Relaxed structures from a DFT study of Sn at the Σ3 (112)[1-10] symmetric tilt grain boundary in fcc Rh

They can include metastable forms and reference structures, such as a clean host or a free molecule. Learned potentials proposed many of the starting structures, and made any amorphous part.

A periodic cell (Rh127Sn), relaxed in r2SCAN with the first 24 atoms held:
128
Lattice="5.3749 6.5829 0 -5.3749 6.5829 0 0 0 25.2378" pbc="T T T"
Rh 0.672 1.58 0.533
Rh -2.016 8.163 0.533
Rh 0.672 8.163 0.533
Rh 3.359 8.163 0.533
Rh -3.359 6.036 1.347
Rh -0.672 6.036 1.347
Rh 2.016 6.036 1.347
Rh 4.703 6.036 1.347
Rh -2.016 3.812 1.971
Rh 0.672 3.812 1.971
Rh -2.016 10.395 1.971
Rh 0.672 10.395 1.971
Rh -4.703 7.104 23.267
Rh -2.016 7.104 23.267
Rh 0.672 7.104 23.267
Rh 3.359 7.104 23.267
Rh -0.672 2.744 23.891
Rh 2.016 2.744 23.891
Rh -0.672 9.327 23.891
Rh 2.016 9.327 23.891
Rh -2.016 4.871 24.705
Rh 0.672 4.871 24.705
Rh 3.359 4.871 24.705
Rh 0.672 11.454 24.705
Rh -0.672 1.646 2.81
Rh -3.36 8.228 2.81
Rh -0.672 8.229 2.81
Rh 2.016 8.228 2.81
Rh -4.705 6.024 3.638
Rh -2.015 6.024 3.638
Rh 0.672 6.024 3.638
Rh 3.361 6.024 3.638
Rh -0.673 3.835 4.324
Rh 2.015 3.837 4.324
Rh -0.673 10.418 4.326
Rh 2.014 10.42 4.325
Rh 0.673 1.648 5.139
Rh -2.015 8.233 5.137
Rh 0.671 8.233 5.137
Rh 3.358 8.231 5.139
Rh -3.362 6.04 5.942
Rh -0.673 6.045 5.942
Rh 2.016 6.04 5.942
Rh 4.702 6.042 5.948
Rh -2.015 3.841 6.643
Rh 0.671 3.841 6.643
Rh -2.016 10.423 6.654
Rh 0.672 10.423 6.653
Rh -3.372 8.233 7.443
Rh 2.025 8.233 7.443
Rh -0.673 1.653 7.453
Rh -0.673 8.237 7.453
Rh -2.012 6.047 8.264
Rh 0.668 6.047 8.264
Rh 3.355 6.05 8.275
Rh -4.7 6.05 8.274
Rh -0.673 3.845 8.949
Rh 2.009 3.86 8.953
Rh -0.673 10.442 8.961
Rh 2.02 10.443 8.952
Rh 0.668 1.66 9.788
Rh -2.045 8.234 9.756
Rh 0.698 8.234 9.755
Rh 3.36 8.243 9.789
Rh -0.673 6.03 10.587
Rh -3.35 6.086 10.643
Rh 2.005 6.085 10.643
Rh 4.702 6.072 10.637
Rh -2.029 10.463 11.239
Rh 0.684 10.463 11.238
Rh -2.019 3.849 11.26
Rh 0.674 3.849 11.26
Rh -0.674 1.717 12.089
Rh -3.417 8.299 12.088
Sn -0.673 8.309 12.117
Rh 2.07 8.3 12.088
Rh -3.363 4.988 13.163
Rh -0.674 4.994 13.158
Rh 2.013 4.987 13.163
Rh -0.674 11.577 13.169
Rh -4.705 7.12 13.977
Rh -2.054 7.119 14.003
Rh 0.708 7.118 14.003
Rh 3.358 7.12 13.977
Rh -0.673 2.766 14.601
Rh 2.005 2.764 14.607
Rh 2.022 9.347 14.606
Rh -0.674 9.364 14.689
Rh -2.014 4.926 15.451
Rh 0.666 4.926 15.452
Rh 3.353 4.934 15.454
Rh 0.673 11.516 15.454
Rh -3.368 7.138 16.293
Rh -0.673 7.146 16.27
Rh 2.021 7.138 16.293
Rh 4.701 7.141 16.273
Rh -2.015 2.744 16.971
Rh 0.669 2.744 16.972
Rh -2.025 9.324 16.989
Rh 0.678 9.324 16.989
Rh -3.359 4.932 17.784
Rh -0.673 4.934 17.779
Rh 2.012 4.931 17.784
Rh -0.673 11.515 17.782
Rh -4.705 7.123 18.583
Rh -2.016 7.123 18.587
Rh 0.671 7.123 18.587
Rh 3.36 7.123 18.583
Rh -0.674 2.743 19.297
Rh 2.012 2.744 19.3
Rh -0.673 9.326 19.302
Rh 2.017 9.327 19.3
Rh -2.015 4.934 20.098
Rh 0.67 4.934 20.098
Rh 3.359 4.936 20.099
Rh 0.67 11.519 20.099
Rh -3.36 7.123 20.909
Rh -0.672 7.123 20.91
Rh 2.016 7.123 20.909
Rh 4.702 7.123 20.909
Rh -2.015 2.727 21.603
Rh 0.67 2.727 21.603
Rh -2.017 9.311 21.601
Rh 0.673 9.311 21.601
Rh -3.36 4.935 22.427
Rh -0.672 4.937 22.427
Rh 2.015 4.936 22.427
Rh -0.672 11.519 22.427

A periodic cell (Rh127Sn), relaxed in r2SCAN with the first 24 atoms held:
128
Lattice="5.3749 6.5829 0 -5.3749 6.5829 0 0 0 25.2378" pbc="T T T"
Rh 0.672 1.58 0.533
Rh -2.016 8.163 0.533
Rh 0.672 8.163 0.533
Rh 3.359 8.163 0.533
Rh -3.359 6.036 1.347
Rh -0.672 6.036 1.347
Rh 2.016 6.036 1.347
Rh 4.703 6.036 1.347
Rh -2.016 3.812 1.971
Rh 0.672 3.812 1.971
Rh -2.016 10.395 1.971
Rh 0.672 10.395 1.971
Rh -4.703 7.104 23.267
Rh -2.016 7.104 23.267
Rh 0.672 7.104 23.267
Rh 3.359 7.104 23.267
Rh -0.672 2.744 23.891
Rh 2.016 2.744 23.891
Rh -0.672 9.327 23.891
Rh 2.016 9.327 23.891
Rh -2.016 4.871 24.705
Rh 0.672 4.871 24.705
Rh 3.359 4.871 24.705
Rh 0.672 11.454 24.705
Rh -0.672 1.648 2.812
Rh -3.36 8.233 2.811
Rh -0.672 8.231 2.809
Rh 2.017 8.233 2.811
Rh -4.705 6.03 3.637
Rh -2.017 6.029 3.641
Rh 0.672 6.029 3.64
Rh 3.361 6.029 3.637
Rh -0.673 3.84 4.329
Rh 2.014 3.841 4.327
Rh -0.673 10.426 4.328
Rh 2.014 10.424 4.326
Rh 0.671 1.658 5.144
Rh -2.015 8.243 5.14
Rh 0.67 8.243 5.14
Rh 3.359 8.24 5.144
Rh -3.353 6.053 5.929
Rh -0.673 6.057 5.945
Rh 2.005 6.053 5.928
Rh 4.701 6.056 5.946
Rh -2.013 10.435 6.649
Rh 0.669 10.436 6.649
Rh -2.018 3.853 6.654
Rh 0.674 3.853 6.654
Rh -0.673 1.662 7.465
Rh -3.358 8.246 7.461
Rh -0.673 8.238 7.462
Rh 2.013 8.245 7.461
Rh -4.701 6.061 8.254
Rh -2.017 6.064 8.265
Rh 0.673 6.064 8.265
Rh 3.357 6.06 8.254
Rh -0.674 3.884 8.958
Rh 2.026 3.886 8.956
Rh -0.674 10.441 8.953
Rh 2.002 10.47 8.955
Rh 0.69 1.709 9.786
Rh -2.018 8.244 9.799
Rh 0.671 8.245 9.798
Rh 3.338 8.292 9.786
Rh -3.329 6.077 10.633
Rh 1.981 6.078 10.635
Rh -0.674 6.09 10.658
Sn 4.701 6.154 10.801
Rh -2.025 3.875 11.248
Rh 0.677 3.875 11.247
Rh -2.043 10.413 11.264
Rh 0.695 10.413 11.264
Rh -3.375 8.31 12.101
Rh -0.674 8.315 12.091
Rh 2.026 8.31 12.101
Rh -0.674 1.85 12.163
Rh -3.364 4.961 13.171
Rh -0.675 4.962 13.165
Rh 2.015 4.961 13.171
Rh -0.674 11.474 13.22
Rh -4.704 7.09 13.963
Rh -2.016 7.098 13.955
Rh 0.669 7.097 13.955
Rh 3.356 7.09 13.963
Rh -0.674 2.739 14.639
Rh 2.012 2.733 14.611
Rh -0.674 9.286 14.646
Rh 2.014 9.316 14.61
Rh -2.02 4.909 15.447
Rh 0.671 4.909 15.448
Rh 3.356 4.904 15.464
Rh 0.671 11.487 15.464
Rh -3.361 7.114 16.265
Rh -0.674 7.111 16.265
Rh 2.013 7.114 16.265
Rh 4.701 7.117 16.264
Rh -2.019 2.722 16.973
Rh 0.672 2.722 16.973
Rh -2.019 9.301 16.977
Rh 0.672 9.302 16.978
Rh -3.358 4.913 17.784
Rh -0.674 4.913 17.779
Rh 2.011 4.913 17.784
Rh -0.673 11.497 17.783
Rh -4.703 7.107 18.577
Rh -2.017 7.106 18.575
Rh 0.671 7.106 18.575
Rh 3.358 7.107 18.577
Rh -0.673 2.728 19.296
Rh 2.014 2.729 19.298
Rh -0.673 9.311 19.298
Rh 2.015 9.311 19.298
Rh -2.015 4.923 20.098
Rh 0.67 4.923 20.098
Rh 3.358 4.924 20.097
Rh 0.671 11.506 20.097
Rh -3.36 7.113 20.905
Rh -0.672 7.114 20.905
Rh 2.014 7.114 20.905
Rh 4.702 7.113 20.905
Rh -2.016 2.719 21.601
Rh 0.671 2.719 21.601
Rh -2.016 9.302 21.601
Rh 0.671 9.302 21.601
Rh -3.359 4.931 22.427
Rh -0.672 4.932 22.426
Rh 2.015 4.931 22.427
Rh -0.673 11.515 22.426

A periodic cell (Rh127Sn), relaxed in r2SCAN with the first 24 atoms held:
128
Lattice="5.3749 6.5829 0 -5.3749 6.5829 0 0 0 25.2378" pbc="T T T"
Rh 0.672 1.58 0.533
Rh -2.016 8.163 0.533
Rh 0.672 8.163 0.533
Rh 3.359 8.163 0.533
Rh -3.359 6.036 1.347
Rh -0.672 6.036 1.347
Rh 2.016 6.036 1.347
Rh 4.703 6.036 1.347
Rh -2.016 3.812 1.971
Rh 0.672 3.812 1.971
Rh -2.016 10.395 1.971
Rh 0.672 10.395 1.971
Rh -4.703 7.104 23.267
Rh -2.016 7.104 23.267
Rh 0.672 7.104 23.267
Rh 3.359 7.104 23.267
Rh -0.672 2.744 23.891
Rh 2.016 2.744 23.891
Rh -0.672 9.327 23.891
Rh 2.016 9.327 23.891
Rh -2.016 4.871 24.705
Rh 0.672 4.871 24.705
Rh 3.359 4.871 24.705
Rh 0.672 11.454 24.705
Rh -0.672 1.641 2.811
Rh -3.359 8.224 2.813
Rh -0.672 8.224 2.812
Rh 2.016 8.225 2.811
Rh -4.705 6.014 3.638
Rh -2.016 6.014 3.636
Rh 0.674 6.013 3.638
Rh 3.36 6.011 3.638
Rh -0.672 3.824 4.333
Rh 2.016 3.823 4.331
Rh -0.674 10.406 4.331
Rh 2.013 10.407 4.334
Rh 0.67 1.633 5.14
Rh -2.016 8.22 5.147
Rh 0.672 8.215 5.139
Rh 3.359 8.216 5.141
Rh -3.362 6.025 5.938
Rh -0.672 6.025 5.938
Rh 2.015 6.023 5.947
Rh 4.7 6.023 5.947
Rh 0.663 3.822 6.645
Rh 0.679 10.405 6.645
Rh -2.016 3.822 6.662
Rh -2.016 10.405 6.669
Rh -0.674 1.626 7.46
Rh -3.361 8.211 7.454
Rh -0.673 8.211 7.454
Rh 2.014 8.209 7.459
Rh -4.703 6.021 8.272
Rh -2.016 5.996 8.254
Rh 0.671 6.021 8.272
Rh 3.359 6.014 8.28
Rh -0.676 3.825 8.967
Rh 1.992 3.827 8.967
Rh -0.651 10.411 8.966
Rh 2.016 10.409 8.968
Rh 0.676 1.633 9.788
Rh -2.017 8.158 9.755
Rh 0.664 8.215 9.788
Rh 3.356 8.209 9.8
Rh -3.358 6.022 10.624
Rh -0.676 6.022 10.623
Rh 1.997 6.067 10.627
Rh 4.718 6.067 10.627
Rh -2.017 3.82 11.294
Rh 0.614 3.805 11.292
Sn -2.018 10.354 11.33
Rh 0.726 10.389 11.292
Rh -0.682 1.679 12.097
Rh -3.406 8.205 12.077
Rh -0.63 8.205 12.077
Rh 2.021 8.262 12.097
Rh -3.367 5.034 13.161
Rh -0.67 5.034 13.162
Rh 1.994 5.056 13.181
Rh -0.656 11.638 13.181
Rh 3.358 7.147 13.993
Rh -4.698 7.16 14.013
Rh -2.017 7.155 13.981
Rh 0.664 7.16 14.013
Rh -0.674 2.8 14.593
Rh 2.012 2.784 14.607
Rh -0.673 9.368 14.608
Rh 2.014 9.383 14.594
Rh -2.017 4.96 15.444
Rh 3.357 4.955 15.444
Rh 0.664 4.961 15.459
Rh 0.676 11.544 15.459
Rh -3.358 7.167 16.289
Rh -0.677 7.167 16.289
Rh 2.014 7.167 16.284
Rh 4.701 7.167 16.284
Rh -2.017 2.77 16.961
Rh 0.669 2.769 16.967
Rh -2.017 9.354 16.965
Rh 0.671 9.352 16.967
Rh -3.361 4.953 17.779
Rh -0.674 4.953 17.779
Rh 2.014 4.954 17.78
Rh -0.674 11.536 17.78
Rh -4.705 7.141 18.59
Rh -2.016 7.141 18.591
Rh 0.672 7.141 18.59
Rh 3.359 7.141 18.588
Rh -0.674 2.76 19.291
Rh 2.014 2.76 19.291
Rh -0.673 9.343 19.292
Rh 2.015 9.343 19.291
Rh -2.016 4.946 20.096
Rh 0.671 4.947 20.097
Rh 3.359 4.948 20.096
Rh 0.672 11.53 20.097
Rh -3.36 7.133 20.912
Rh -0.673 7.133 20.912
Rh 2.014 7.133 20.91
Rh 4.703 7.132 20.911
Rh -2.016 2.736 21.598
Rh 0.671 2.737 21.598
Rh -2.016 9.32 21.597
Rh 0.672 9.319 21.598
Rh -3.36 4.94 22.427
Rh -0.671 4.94 22.426
Rh 2.015 4.939 22.426
Rh -0.672 11.522 22.427

A periodic cell (Rh127Sn), relaxed in r2SCAN with the first 24 atoms held:
128
Lattice="5.3749 6.5829 0 -5.3749 6.5829 0 0 0 25.2378" pbc="T T T"
Rh 0.672 1.58 0.533
Rh -2.016 8.163 0.533
Rh 0.672 8.163 0.533
Rh 3.359 8.163 0.533
Rh -3.359 6.036 1.347
Rh -0.672 6.036 1.347
Rh 2.016 6.036 1.347
Rh 4.703 6.036 1.347
Rh -2.016 3.812 1.971
Rh 0.672 3.812 1.971
Rh -2.016 10.395 1.971
Rh 0.672 10.395 1.971
Rh -4.703 7.104 23.267
Rh -2.016 7.104 23.267
Rh 0.672 7.104 23.267
Rh 3.359 7.104 23.267
Rh -0.672 2.744 23.891
Rh 2.016 2.744 23.891
Rh -0.672 9.327 23.891
Rh 2.016 9.327 23.891
Rh -2.016 4.871 24.705
Rh 0.672 4.871 24.705
Rh 3.359 4.871 24.705
Rh 0.672 11.454 24.705
Rh -0.672 1.644 2.816
Rh -3.361 8.223 2.811
Rh -0.672 8.229 2.814
Rh 2.017 8.223 2.811
Rh -4.703 6.019 3.645
Rh -2.016 6.021 3.638
Rh 0.672 6.021 3.637
Rh 3.359 6.019 3.645
Rh -0.673 3.833 4.335
Rh 2.002 3.829 4.314
Rh -0.673 10.415 4.331
Rh 2.026 10.413 4.314
Rh 0.672 1.643 5.149
Rh -2.015 8.225 5.14
Rh 0.669 8.225 5.139
Rh 3.357 8.226 5.149
Rh -3.357 6.04 5.95
Rh -0.673 6.015 5.937
Rh 2.01 6.039 5.949
Rh 4.701 6.028 5.957
Rh -2.04 10.413 6.631
Rh 0.695 10.413 6.631
Rh -2.014 3.83 6.664
Rh 0.668 3.83 6.664
Rh -0.674 1.639 7.474
Rh -3.349 8.238 7.464
Rh -0.674 8.191 7.454
Rh 2.002 8.239 7.465
Rh -2.016 6.028 8.278
Rh 0.672 6.028 8.278
Rh -4.685 6.065 8.281
Rh 3.34 6.065 8.28
Rh -0.674 3.841 8.989
Rh 1.961 3.841 8.987
Sn -0.674 10.428 8.995
Rh 2.066 10.425 8.987
Rh 0.665 1.633 9.819
Rh -2.038 8.175 9.822
Rh 0.689 8.175 9.822
Rh 3.361 8.216 9.819
Rh -0.673 6.033 10.65
Rh -3.372 6.029 10.661
Rh 2.024 6.029 10.659
Rh 4.701 6.087 10.711
Rh -2.02 3.822 11.302
Rh 0.672 3.822 11.303
Rh -2.029 10.396 11.331
Rh 0.682 10.396 11.331
Rh -0.675 1.715 12.112
Rh -3.368 8.267 12.1
Rh -0.674 8.263 12.093
Rh 2.019 8.266 12.1
Rh -3.354 5.018 13.174
Rh -0.675 5.01 13.165
Rh 2.005 5.018 13.174
Rh -0.675 11.592 13.174
Rh -4.709 7.134 13.989
Rh -2.018 7.131 13.986
Rh 0.67 7.131 13.985
Rh 3.362 7.134 13.989
Rh -0.674 2.778 14.601
Rh 2.014 2.777 14.598
Rh -0.674 9.357 14.598
Rh 2.013 9.36 14.599
Rh -2.016 4.943 15.45
Rh 0.668 4.943 15.45
Rh 3.356 4.942 15.45
Rh 0.671 11.524 15.45
Rh -3.361 7.15 16.276
Rh -0.674 7.147 16.277
Rh 2.014 7.149 16.276
Rh 4.701 7.148 16.278
Rh -2.018 2.753 16.964
Rh 0.67 2.753 16.964
Rh -2.017 9.335 16.963
Rh 0.669 9.335 16.963
Rh -3.361 4.939 17.778
Rh -0.674 4.939 17.781
Rh 2.013 4.939 17.778
Rh -0.674 11.522 17.778
Rh -4.704 7.13 18.583
Rh -2.017 7.129 18.583
Rh 0.671 7.129 18.583
Rh 3.358 7.129 18.583
Rh -0.674 2.75 19.29
Rh 2.014 2.749 19.291
Rh -0.674 9.332 19.29
Rh 2.014 9.332 19.291
Rh -2.017 4.939 20.096
Rh 0.671 4.939 20.096
Rh 3.359 4.939 20.095
Rh 0.671 11.522 20.095
Rh -3.36 7.126 20.908
Rh -0.673 7.125 20.909
Rh 2.015 7.127 20.909
Rh 4.702 7.126 20.908
Rh -2.016 2.73 21.598
Rh 0.671 2.731 21.597
Rh -2.016 9.313 21.597
Rh 0.671 9.313 21.598
Rh -3.359 4.937 22.425
Rh -0.672 4.937 22.427
Rh 2.015 4.937 22.425
Rh -0.672 11.519 22.425

A periodic cell (Rh127Sn), relaxed in r2SCAN with the first 24 atoms held:
128
Lattice="5.3749 6.5829 0 -5.3749 6.5829 0 0 0 25.2378" pbc="T T T"
Rh 0.672 1.58 0.533
Rh -2.016 8.163 0.533
Rh 0.672 8.163 0.533
Rh 3.359 8.163 0.533
Rh -3.359 6.036 1.347
Rh -0.672 6.036 1.347
Rh 2.016 6.036 1.347
Rh 4.703 6.036 1.347
Rh -2.016 3.812 1.971
Rh 0.672 3.812 1.971
Rh -2.016 10.395 1.971
Rh 0.672 10.395 1.971
Rh -4.703 7.104 23.267
Rh -2.016 7.104 23.267
Rh 0.672 7.104 23.267
Rh 3.359 7.104 23.267
Rh -0.672 2.744 23.891
Rh 2.016 2.744 23.891
Rh -0.672 9.327 23.891
Rh 2.016 9.327 23.891
Rh -2.016 4.871 24.705
Rh 0.672 4.871 24.705
Rh 3.359 4.871 24.705
Rh 0.672 11.454 24.705
Rh -0.671 1.645 2.812
Rh -3.358 8.23 2.809
Rh -0.673 8.23 2.809
Rh 2.015 8.228 2.812
Rh -4.704 6.02 3.639
Rh -2.016 6.025 3.641
Rh 0.672 6.021 3.639
Rh 3.359 6.023 3.642
Rh -0.674 3.837 4.325
Rh 2.015 3.836 4.334
Rh -0.674 10.419 4.335
Rh 2.016 10.42 4.326
Rh 0.66 1.651 5.124
Rh -2.017 8.235 5.138
Rh 0.682 8.234 5.124
Rh 3.358 8.232 5.144
Rh -3.359 6.041 5.94
Rh -0.675 6.042 5.94
Rh 2.011 6.042 5.95
Rh 4.703 6.042 5.95
Rh -2.016 3.823 6.655
Rh 0.667 3.843 6.658
Rh -2.016 10.421 6.669
Rh 0.677 10.425 6.658
Rh -3.386 8.233 7.433
Rh -0.649 8.233 7.432
Rh -0.676 1.649 7.463
Rh 2.017 8.232 7.464
Rh -2.016 6.008 8.26
Rh -4.689 6.061 8.274
Rh 0.658 6.061 8.273
Rh 3.359 6.051 8.287
Rh -0.673 3.852 8.977
Rh 1.996 3.888 8.967
Rh 2.014 10.435 8.977
Rh -0.655 10.471 8.967
Rh 0.63 1.644 9.812
Sn -2.017 8.217 9.786
Rh 0.711 8.227 9.811
Rh 3.357 8.228 9.812
Rh -3.388 6.02 10.667
Rh -0.646 6.019 10.664
Rh 2.012 6.062 10.658
Rh 4.703 6.063 10.658
Rh -2.017 3.831 11.277
Rh 0.684 3.821 11.288
Rh 0.657 10.404 11.288
Rh -2.017 10.452 11.291
Rh -0.674 1.705 12.106
Rh -3.388 8.308 12.131
Rh -0.647 8.306 12.13
Rh 2.014 8.287 12.106
Rh -3.36 4.985 13.167
Rh -0.675 4.986 13.167
Rh 2.01 4.988 13.177
Rh -0.672 11.572 13.177
Rh -4.706 7.111 13.988
Rh -2.017 7.119 13.971
Rh 0.673 7.111 13.988
Rh 3.358 7.113 13.976
Rh -0.673 2.756 14.609
Rh 2.013 2.762 14.624
Rh -0.673 9.344 14.624
Rh 2.013 9.338 14.609
Rh -2.017 4.929 15.445
Rh 0.667 4.926 15.453
Rh 3.358 4.929 15.455
Rh 0.673 11.509 15.452
Rh -3.361 7.136 16.276
Rh -0.674 7.136 16.276
Rh 2.015 7.134 16.276
Rh 4.7 7.135 16.276
Rh -2.017 2.74 16.968
Rh 0.669 2.74 16.971
Rh -2.017 9.321 16.974
Rh 0.672 9.323 16.971
Rh -3.36 4.929 17.779
Rh -0.674 4.929 17.78
Rh 2.013 4.929 17.782
Rh -0.673 11.512 17.781
Rh -4.703 7.12 18.582
Rh -2.016 7.12 18.583
Rh 0.672 7.12 18.582
Rh 3.359 7.12 18.583
Rh -0.674 2.741 19.294
Rh 2.014 2.74 19.295
Rh -0.673 9.324 19.295
Rh 2.015 9.324 19.295
Rh -2.016 4.932 20.097
Rh 0.671 4.933 20.097
Rh 3.359 4.933 20.097
Rh 0.672 11.515 20.097
Rh -3.36 7.121 20.908
Rh -0.672 7.121 20.909
Rh 2.015 7.121 20.908
Rh 4.703 7.121 20.908
Rh -2.016 2.726 21.6
Rh 0.671 2.727 21.6
Rh -2.016 9.309 21.6
Rh 0.672 9.31 21.6
Rh -3.359 4.935 22.427
Rh -0.672 4.935 22.427
Rh 2.016 4.935 22.426
Rh -0.672 11.518 22.427

A slab (Rh127Sn), relaxed in r2SCAN with the first 24 atoms held:
128
Lattice="5.3749 6.5829 0 -5.3749 6.5829 0 0 0 36.99" pbc="T T F"
Rh -4.706 7.118 16.522
Rh -2.018 7.118 16.522
Rh 0.669 7.118 16.522
Rh 3.356 7.118 16.522
Rh -0.675 2.756 17.149
Rh 2.013 2.756 17.149
Rh -0.675 9.339 17.149
Rh 2.013 9.339 17.149
Rh -2.019 4.884 17.958
Rh 0.669 4.884 17.958
Rh 3.357 4.884 17.958
Rh 0.669 11.467 17.958
Rh 0.669 1.593 19.028
Rh -2.018 8.175 19.028
Rh 0.669 8.175 19.028
Rh 3.356 8.175 19.028
Rh -3.362 6.047 19.837
Rh -0.675 6.047 19.837
Rh 2.013 6.048 19.837
Rh 4.7 6.047 19.837
Rh -2.019 3.826 20.464
Rh 0.669 3.826 20.464
Rh -2.018 10.409 20.464
Rh 0.669 10.409 20.464
Rh -3.362 5.003 6.496
Rh -0.675 5.003 6.496
Rh 2.012 5.003 6.496
Rh -0.675 11.586 6.496
Rh -4.708 7.145 7.215
Rh -2.02 7.145 7.215
Rh 0.667 7.145 7.215
Rh 3.355 7.145 7.215
Rh -0.675 2.736 7.86
Rh 2.012 2.736 7.86
Rh -0.676 9.319 7.86
Rh 2.012 9.319 7.86
Rh -2.019 4.94 8.713
Rh 0.669 4.94 8.713
Rh 3.356 4.94 8.713
Rh 0.669 11.523 8.713
Rh -3.363 7.163 9.509
Rh -0.676 7.163 9.509
Rh 2.012 7.163 9.509
Rh 4.699 7.163 9.509
Rh -2.019 2.761 10.22
Rh 0.669 2.761 10.22
Rh -2.018 9.344 10.22
Rh 0.669 9.344 10.22
Rh -3.362 4.942 11.012
Rh -0.674 4.942 11.011
Rh 2.013 4.942 11.012
Rh -0.674 11.525 11.011
Rh -4.706 7.135 11.808
Rh -2.019 7.135 11.808
Rh 0.669 7.135 11.808
Rh 3.356 7.135 11.808
Rh -0.674 2.758 12.543
Rh 2.013 2.758 12.543
Rh -0.674 9.34 12.543
Rh 2.013 9.34 12.543
Rh -2.019 4.953 13.348
Rh 0.669 4.953 13.348
Rh 3.356 4.953 13.348
Rh 0.669 11.536 13.348
Rh -3.362 7.14 14.149
Rh -0.675 7.14 14.149
Rh 2.013 7.14 14.148
Rh 4.7 7.14 14.149
Rh -2.018 2.742 14.849
Rh 0.669 2.742 14.849
Rh -2.018 9.325 14.849
Rh 0.669 9.325 14.849
Rh -3.362 4.951 15.679
Rh -0.675 4.951 15.678
Rh 2.013 4.951 15.679
Rh -0.675 11.534 15.678
Rh -0.674 1.66 21.314
Rh -3.364 8.241 21.307
Rh -0.674 8.241 21.307
Rh 2.015 8.241 21.308
Rh -4.706 6.034 22.136
Rh -2.017 6.035 22.138
Rh 0.667 6.035 22.138
Rh 3.356 6.034 22.136
Rh -0.675 3.849 22.837
Rh 2.015 3.849 22.834
Rh -0.675 10.429 22.833
Rh 2.011 10.432 22.835
Rh 0.673 1.66 23.643
Rh -2.015 8.244 23.639
Rh 0.665 8.245 23.638
Rh 3.352 8.243 23.643
Rh -3.362 6.044 24.441
Rh 2.012 6.044 24.441
Rh 4.7 6.047 24.445
Rh -0.675 6.052 24.45
Rh -2.022 3.845 25.175
Rh 0.672 3.846 25.175
Rh -2.017 10.425 25.178
Rh 0.667 10.425 25.178
Rh -0.675 1.654 25.971
Rh -3.373 8.233 25.953
Rh -0.675 8.242 25.984
Rh 2.022 8.234 25.953
Rh -4.703 6.056 26.764
Rh -2.016 6.057 26.767
Rh 0.664 6.056 26.767
Rh 3.352 6.056 26.764
Rh -0.676 3.856 27.468
Rh 2.017 3.868 27.48
Rh -0.676 10.451 27.49
Rh 2.006 10.452 27.48
Rh 0.679 1.653 28.27
Rh -2.017 8.226 28.29
Rh 0.665 8.227 28.289
Rh 3.344 8.236 28.269
Rh -3.358 6.042 29.111
Rh -0.676 6.012 29.111
Rh 2.006 6.042 29.111
Rh 4.698 6.03 29.123
Rh -2.036 3.855 29.765
Rh 0.684 3.855 29.765
Rh -2.022 10.464 29.773
Rh 0.67 10.464 29.773
Rh -0.677 1.726 30.486
Rh -3.42 8.296 30.522
Rh 2.067 8.297 30.522
Sn -0.677 8.202 30.76
